Relaxed structures: P21 HfZrO4(001) [ferroelectric hafnia (100)] on Fd-3m Ca2Ta2O7(100)

2 cells of HfZrO4(001) on 1 of Ca2Ta2O7(100), with [1-10] along [011]; the film is strained by +3.3% and +2.9% in the plane and −1.8% along its normal. The learned potential PET-MAD placed the film on the substrate, for up to three pairs of terminations. DFT then relaxed up to 6 Å on each side of the interface, with the rest of the substrate held and the rest of the film rigid, and the same atoms of each slab alone.

The interface (14 Ca, 16 Hf, 113 O, 14 Ta and 16 Zr atoms), relaxed in r2SCAN+rVV10:
173
Lattice="7.3624 0 0 0 7.3624 0 0 0 56" pbc="T T F"
O 6.198 1.762 7.518
Ca 4.042 1.666 8.839
Ta 7.317 1.799 8.93
O 0.443 3.461 9.403
O 1.456 0.627 9.464
O 6.111 5.891 10.017
O 3.702 3.273 10.071
O 5.98 1.492 10.188
O 3.764 0.005 10.561
Ca 5.628 3.789 11.103
Ta 5.646 7.126 11.203
Ta 1.981 0.118 11.291
Ca 1.924 3.752 11.258
O 0.133 7.338 11.939
O 2.337 5.907 12.347
O 2.256 1.55 12.418
O 0.037 3.694 12.544
O 5.15 1.343 12.643
O 5.164 5.869 12.59
O 3.668 3.697 13.16
Ca 7.352 1.842 13.802
Ta 3.79 1.857 13.802
Ta 3.693 5.524 13.854
Ca 7.355 5.497 13.854
O 3.681 0 14.533
O 0 0 15.128
O 2.261 2.261 15.128
O 5.101 2.261 15.128
O 2.261 5.101 15.128
O 5.101 5.101 15.128
O 0 3.681 15.723
Ca 1.841 0 16.43
Ca 5.522 0 16.43
Ta 1.841 3.681 16.43
Ta 5.522 3.681 16.43
O 3.681 3.681 17.136
O 3.681 0 17.731
O 1.42 2.261 17.731
O 5.943 2.261 17.731
O 1.42 5.101 17.731
O 5.943 5.101 17.731
O 0 0 18.326
Ta 0 1.841 19.033
Ca 3.681 1.841 19.033
Ta 0 5.522 19.033
Ca 3.681 5.522 19.033
O 0 3.681 19.739
O 1.42 1.42 20.334
O 5.943 1.42 20.334
O 3.681 3.681 20.334
O 1.42 5.943 20.334
O 5.943 5.943 20.334
O 3.681 0 20.929
Ca 1.825 3.72 21.603
Ca 5.527 3.743 21.614
Ta 5.527 7.35 21.613
Ta 1.842 7.252 21.667
O 7.355 0.03 22.278
O -0.001 3.733 22.864
O 5.139 5.952 22.913
O 5.149 1.449 23.024
O 2.157 1.517 22.951
O 2.297 5.968 22.951
O 3.739 3.679 23.6
Ta 3.583 1.803 24.075
Ca 7.301 1.847 24.078
Ca 7.348 5.491 24.31
Ta 3.964 5.502 24.426
O 3.706 0.052 24.883
O 0.363 0.091 25.23
O 5.32 5.107 25.501
O 2.475 5.139 25.741
O 2.97 2.329 25.856
O 0.319 3.417 25.924
Ca 1.902 7.36 26.578
Ta 1.874 3.632 26.765
O 1.476 2.136 28.136
O 1.507 5.02 28.227
O 3.665 3.586 28.357
O 3.534 7.244 28.376
O 7.214 7.191 28.472
Zr 3.519 1.766 29.302
Zr 3.514 5.439 29.281
Zr 0.1 1.491 29.458
Zr 0.085 5.559 29.563
O 5.485 5.03 29.97
O 5.511 1.914 30.107
O 1.869 1.257 30.391
O 0.14 3.529 30.734
O 1.925 5.509 30.678
O 3.86 7.214 30.913
O 3.512 3.309 31.082
O 7.243 7.114 31.103
Hf 5.539 3.547 31.605
Hf 2.048 7.269 31.92
Hf 1.761 3.673 32.133
Hf 5.469 7.282 32.126
O 5.003 5.304 32.642
O 1.342 1.683 32.768
O 5.404 1.871 32.964
O 1.713 5.569 33.178
O 3.598 0.014 33.417
O 7.254 3.71 33.35
O 3.092 3.47 33.831
O 6.773 7.151 33.831
Zr 7.344 1.814 34.388
Zr 3.662 5.495 34.388
Zr 3.765 1.707 34.695
Zr 0.083 5.388 34.695
O 1.736 1.133 35.254
O 5.418 4.814 35.254
O 5.66 1.623 35.741
O 1.979 5.305 35.741
O 0.144 3.457 35.938
O 3.825 7.138 35.938
O 3.574 2.998 36.415
O 7.255 6.68 36.415
Hf 5.604 3.529 36.959
Hf 1.923 7.21 36.959
Hf 1.81 3.646 37.276
Hf 5.491 7.327 37.276
O 1.279 1.619 37.818
O 4.96 5.301 37.818
O 5.416 1.873 38.296
O 1.735 5.554 38.296
O 3.584 0.028 38.491
O 7.265 3.71 38.491
O 3.091 3.471 38.981
O 6.772 7.152 38.981
Zr 7.343 1.815 39.538
Zr 3.662 5.496 39.538
Zr 3.764 1.708 39.845
Zr 0.083 5.389 39.845
O 1.736 1.134 40.404
O 5.417 4.815 40.404
O 5.659 1.624 40.891
O 1.978 5.306 40.891
O 0.143 3.458 41.088
O 3.825 7.139 41.088
O 3.573 2.999 41.565
O 7.255 6.68 41.565
Hf 5.603 3.53 42.109
Hf 1.922 7.211 42.109
Hf 1.809 3.647 42.426
Hf 5.49 7.328 42.426
O 1.278 1.62 42.968
O 4.96 5.301 42.968
O 5.418 1.849 43.365
O 1.737 5.53 43.365
O 3.593 0.02 43.784
O 7.274 3.701 43.784
O 3.17 3.539 44.103
O 6.851 7.22 44.103
Zr 7.301 1.724 44.777
Zr 3.62 5.405 44.777
Zr 3.77 1.752 44.911
Zr 0.088 5.433 44.911
O 1.805 1.773 45.604
O 5.486 5.454 45.604
O 5.541 2.153 45.862
O 1.859 5.835 45.862
O 7.305 0.535 46.744
O 3.738 0.566 46.728
O 0.057 4.247 46.728
O 3.624 4.216 46.744
Hf 1.826 0.754 47.494
Hf 5.507 4.436 47.494
Hf 5.534 0.838 47.627
Hf 1.853 4.52 47.627
O 1.832 2.551 48.33
O 5.513 6.232 48.33
O 5.535 2.623 48.491
O 1.854 6.304 48.491

The strained slab of P21 HfZrO4(001) [ferroelectric hafnia (100)] alone (16 Hf, 64 O and 16 Zr atoms), relaxed in r2SCAN+rVV10:
96
Lattice="7.3624 0 0 0 7.3624 0 0 0 33.6" pbc="T T F"
O 3.816 0.066 6.726
O 0.136 3.755 6.726
O 7.327 0.009 6.922
O 3.646 3.684 6.921
Zr 0.086 1.996 7.643
Zr 3.766 5.668 7.643
Zr 3.743 1.883 7.783
Zr 0.061 5.572 7.784
O 1.853 1.516 8.5
O 5.534 5.198 8.5
O 5.662 1.932 8.635
O 1.981 5.612 8.637
O 0.171 3.626 9.287
O 3.852 7.31 9.287
O 3.636 3.273 9.598
O 7.317 6.953 9.599
Hf 5.653 3.587 10.167
Hf 1.972 7.269 10.167
Hf 1.853 3.594 10.498
Hf 5.534 7.274 10.499
O 1.368 1.651 11.087
O 5.048 5.332 11.087
O 5.47 1.868 11.402
O 1.788 5.55 11.402
O 3.599 0.017 11.8
O 7.28 3.698 11.8
O 3.111 3.466 12.222
O 6.792 7.148 12.222
Zr 0 1.81 12.779
Zr 3.681 5.491 12.779
Zr 3.783 1.703 13.086
Zr 0.102 5.384 13.086
O 1.755 1.129 13.645
O 5.437 4.811 13.645
O 5.679 1.62 14.132
O 1.998 5.301 14.132
O 0.163 3.453 14.329
O 3.844 7.134 14.329
O 3.593 2.995 14.806
O 7.274 6.676 14.806
Hf 5.623 3.525 15.35
Hf 1.942 7.206 15.35
Hf 1.829 3.642 15.666
Hf 5.51 7.324 15.666
O 1.298 1.615 16.209
O 4.979 5.297 16.209
O 5.435 1.869 16.686
O 1.754 5.55 16.686
O 3.603 0.025 16.883
O 7.284 3.706 16.883
O 3.11 3.467 17.372
O 6.791 7.148 17.372
Zr 7.362 1.811 17.929
Zr 3.68 5.492 17.929
Zr 3.783 1.704 18.236
Zr 0.101 5.385 18.236
O 1.754 1.13 18.795
O 5.436 4.811 18.795
O 5.678 1.621 19.282
O 1.997 5.302 19.282
O 0.162 3.454 19.479
O 3.843 7.135 19.479
O 3.592 2.995 19.956
O 7.274 6.677 19.956
Hf 5.622 3.526 20.5
Hf 1.941 7.207 20.5
Hf 1.828 3.643 20.817
Hf 5.509 7.324 20.817
O 1.297 1.616 21.359
O 4.979 5.298 21.359
O 5.437 1.845 21.756
O 1.756 5.526 21.756
O 3.612 0.016 22.175
O 7.293 3.697 22.175
O 3.189 3.535 22.494
O 6.87 7.216 22.494
Zr 7.32 1.72 23.168
Zr 3.639 5.401 23.168
Zr 3.789 1.748 23.302
Zr 0.107 5.429 23.302
O 1.823 1.769 23.995
O 5.505 5.45 23.995
O 5.559 2.15 24.253
O 1.878 5.831 24.253
O 7.324 0.531 25.135
O 3.757 0.562 25.119
O 0.076 4.244 25.119
O 3.643 4.212 25.135
Hf 1.845 0.75 25.885
Hf 5.526 4.432 25.885
Hf 5.553 0.835 26.018
Hf 1.872 4.516 26.018
O 1.851 2.547 26.721
O 5.532 6.229 26.721
O 5.554 2.619 26.882
O 1.873 6.3 26.882

The interface (14 Ca, 16 Hf, 113 O, 14 Ta and 16 Zr atoms), relaxed in r2SCAN+rVV10:
173
Lattice="7.3624 0 0 0 7.3624 0 0 0 56" pbc="T T F"
O 6.198 1.762 7.515
Ca 4.042 1.666 8.836
Ta 7.317 1.799 8.927
O 0.443 3.461 9.401
O 1.456 0.627 9.462
O 6.111 5.891 10.015
O 3.702 3.273 10.069
O 5.98 1.492 10.186
O 3.764 0.005 10.559
Ca 5.628 3.789 11.101
Ta 5.646 7.126 11.2
Ta 1.981 0.118 11.289
Ca 1.924 3.752 11.256
O 0.133 7.338 11.937
O 2.337 5.907 12.345
O 2.256 1.55 12.415
O 0.037 3.694 12.541
O 5.15 1.343 12.64
O 5.164 5.869 12.587
O 3.668 3.697 13.158
Ca 7.352 1.842 13.8
Ta 3.79 1.857 13.8
Ta 3.693 5.524 13.852
Ca 7.355 5.497 13.851
O 3.681 0 14.531
O 0 0 15.126
O 2.261 2.261 15.126
O 5.101 2.261 15.126
O 2.261 5.101 15.126
O 5.101 5.101 15.126
O 0 3.681 15.721
Ca 1.841 0 16.427
Ca 5.522 0 16.427
Ta 1.841 3.681 16.427
Ta 5.522 3.681 16.427
O 3.681 3.681 17.134
O 3.681 0 17.729
O 1.42 2.261 17.729
O 5.943 2.261 17.729
O 1.42 5.101 17.729
O 5.943 5.101 17.729
O 0 0 18.324
Ta 0 1.841 19.03
Ca 3.681 1.841 19.03
Ta 0 5.522 19.03
Ca 3.681 5.522 19.03
O 0 3.681 19.737
O 1.42 1.42 20.332
O 5.943 1.42 20.332
O 3.681 3.681 20.332
O 1.42 5.943 20.332
O 5.943 5.943 20.332
O 3.681 0 20.927
Ca 1.809 3.7 21.565
Ca 5.518 3.747 21.604
Ta 5.524 7.351 21.614
Ta 1.851 7.245 21.671
O 7.358 0.03 22.278
O 7.356 3.737 22.801
O 2.174 1.527 22.941
O 5.139 5.954 22.914
O 5.128 1.448 23.023
O 2.304 5.976 22.968
O 3.765 3.678 23.695
Ca 7.311 1.867 24.046
Ta 3.573 1.8 24.1
Ca 0.007 5.538 24.219
Ta 4.01 5.516 24.48
O 3.74 0.066 24.914
O 0.432 0.117 25.205
O 5.403 5.165 25.512
O 0.389 3.588 25.667
O 2.902 2.28 25.908
O 2.612 5.162 25.867
Ca 1.906 7.334 26.619
Ta 1.814 3.626 26.723
O 0.932 2.386 28.023
O 1.619 5.034 28.25
O 3.643 7.196 28.425
O 3.643 3.366 28.484
O 7.314 7.141 28.552
Hf 3.575 5.323 29.232
Hf 0.17 1.47 29.495
Hf 3.777 1.605 29.47
Hf 0.187 5.496 29.609
O 5.547 4.98 29.938
O 1.969 1.24 30.294
O 5.665 1.73 30.348
O 2.102 5.428 30.684
O 0.217 3.546 30.783
O 3.943 7.243 30.971
O 3.667 3.177 31.193
O 0.026 6.945 31.179
Zr 5.661 3.592 31.73
Zr 2.126 7.262 31.949
Zr 5.596 7.355 32.149
Zr 1.904 3.678 32.155
O 5.076 5.343 32.677
O 1.391 1.683 32.75
O 5.534 1.896 33.101
O 1.844 5.572 33.223
O 0.002 3.739 33.409
O 3.701 0.045 33.471
O 3.246 3.488 33.88
O 6.927 7.169 33.88
Hf 0.095 1.837 34.424
Hf 3.776 5.518 34.424
Hf 3.894 1.724 34.741
Hf 0.212 5.405 34.741
O 1.867 1.193 35.284
O 5.548 4.874 35.284
O 5.801 1.649 35.761
O 2.12 5.33 35.761
O 0.276 3.498 35.957
O 3.957 7.179 35.957
O 3.719 3.005 36.447
O 0.037 6.686 36.447
Zr 5.743 3.575 37.004
Zr 2.062 7.257 37.004
Zr 1.955 3.678 37.31
Zr 5.636 7.359 37.31
O 1.382 1.65 37.87
O 5.063 5.331 37.87
O 5.553 1.892 38.356
O 1.872 5.573 38.356
O 3.705 0.057 38.553
O 0.024 3.738 38.553
O 3.247 3.487 39.03
O 6.928 7.168 39.03
Hf 0.096 1.836 39.574
Hf 3.777 5.517 39.574
Hf 3.894 1.723 39.891
Hf 0.213 5.404 39.891
O 1.868 1.192 40.434
O 5.549 4.874 40.434
O 5.802 1.648 40.911
O 2.121 5.329 40.911
O 0.277 3.497 41.107
O 3.958 7.178 41.107
O 3.719 3.004 41.597
O 0.038 6.686 41.597
Zr 5.744 3.575 42.154
Zr 2.063 7.256 42.154
Zr 1.956 3.677 42.46
Zr 5.637 7.358 42.46
O 1.382 1.649 43.02
O 5.064 5.33 43.02
O 5.552 1.877 43.438
O 1.87 5.558 43.438
O 3.723 0.046 43.818
O 0.042 3.727 43.818
O 3.316 3.506 44.163
O 6.998 7.187 44.163
Hf 0.112 1.786 44.747
Hf 3.793 5.468 44.747
Hf 3.903 1.75 45.061
Hf 0.221 5.431 45.061
O 1.893 1.425 45.652
O 5.574 5.106 45.652
O 5.779 1.739 45.946
O 2.097 5.42 45.946
O 3.908 0.003 46.559
O 0.227 3.684 46.559
O 3.793 3.296 46.754
O 0.112 6.977 46.754
Zr 5.682 3.66 47.452
Zr 2.001 7.341 47.452
Zr 5.692 0.07 47.577
Zr 2.011 3.751 47.577
O 1.915 1.78 48.331
O 5.596 5.461 48.331
O 5.747 1.829 48.504
O 2.066 5.511 48.504

The strained slab of P21 HfZrO4(001) [ferroelectric hafnia (100)] alone (16 Hf, 64 O and 16 Zr atoms), relaxed in r2SCAN+rVV10:
96
Lattice="7.3624 0 0 0 7.3624 0 0 0 33.6" pbc="T T F"
O 3.795 0.799 6.729
O 0.114 4.48 6.729
O 0.102 0.72 6.913
O 3.783 4.401 6.913
Hf 0.12 2.707 7.593
Hf 3.801 6.388 7.594
Hf 3.777 2.608 7.737
Hf 0.096 6.289 7.737
O 1.888 2.405 8.48
O 5.694 2.421 8.502
O 2.013 6.102 8.502
O 5.569 6.086 8.48
O 3.806 0.344 9.353
O 0.125 4.026 9.352
O 3.758 3.611 9.625
O 0.077 7.292 9.625
Zr 5.72 3.605 10.312
Zr 2.039 7.286 10.312
Zr 1.884 3.58 10.435
Zr 5.565 7.261 10.436
O 1.436 1.714 11.114
O 5.117 5.395 11.114
O 5.553 1.869 11.437
O 1.871 5.551 11.437
O 3.688 0.021 11.853
O 0.007 3.702 11.853
O 3.235 3.469 12.25
O 6.916 7.15 12.25
Hf 0.084 1.818 12.794
Hf 3.765 5.499 12.794
Hf 3.882 1.705 13.111
Hf 0.201 5.386 13.111
O 1.855 1.174 13.653
O 5.537 4.855 13.653
O 5.79 1.629 14.131
O 2.109 5.311 14.131
O 0.265 3.479 14.327
O 3.946 7.16 14.327
O 3.707 2.986 14.816
O 0.026 6.667 14.816
Zr 5.732 3.556 15.373
Zr 2.051 7.238 15.373
Zr 1.944 3.659 15.68
Zr 5.625 7.34 15.68
O 1.37 1.631 16.239
O 5.051 5.312 16.239
O 5.542 1.873 16.726
O 1.861 5.554 16.726
O 3.694 0.038 16.923
O 0.013 3.719 16.923
O 3.235 3.468 17.4
O 6.917 7.149 17.4
Hf 0.085 1.817 17.944
Hf 3.766 5.498 17.944
Hf 3.883 1.704 18.261
Hf 0.202 5.385 18.261
O 1.856 1.173 18.803
O 5.537 4.855 18.803
O 5.791 1.629 19.281
O 2.11 5.31 19.281
O 0.265 3.478 19.477
O 3.947 7.159 19.477
O 3.708 2.985 19.966
O 0.027 6.667 19.966
Zr 5.733 3.556 20.523
Zr 2.051 7.237 20.523
Zr 1.945 3.658 20.83
Zr 5.626 7.339 20.83
O 1.371 1.63 21.389
O 5.052 5.311 21.389
O 5.54 1.858 21.807
O 1.859 5.539 21.807
O 3.712 0.027 22.188
O 0.031 3.708 22.188
O 3.305 3.487 22.533
O 6.986 7.168 22.533
Hf 0.101 1.768 23.117
Hf 3.782 5.449 23.117
Hf 3.891 1.731 23.431
Hf 0.21 5.412 23.431
O 1.882 1.406 24.022
O 5.563 5.088 24.022
O 5.767 1.72 24.316
O 2.086 5.401 24.316
O 0.215 3.665 24.929
O 3.896 7.346 24.929
O 3.782 3.277 25.123
O 0.101 6.958 25.123
Zr 5.67 3.641 25.822
Zr 1.989 7.322 25.822
Zr 5.681 0.051 25.947
Zr 2 3.732 25.947
O 1.904 1.761 26.7
O 5.585 5.442 26.7
O 5.736 1.81 26.874
O 2.055 5.492 26.874
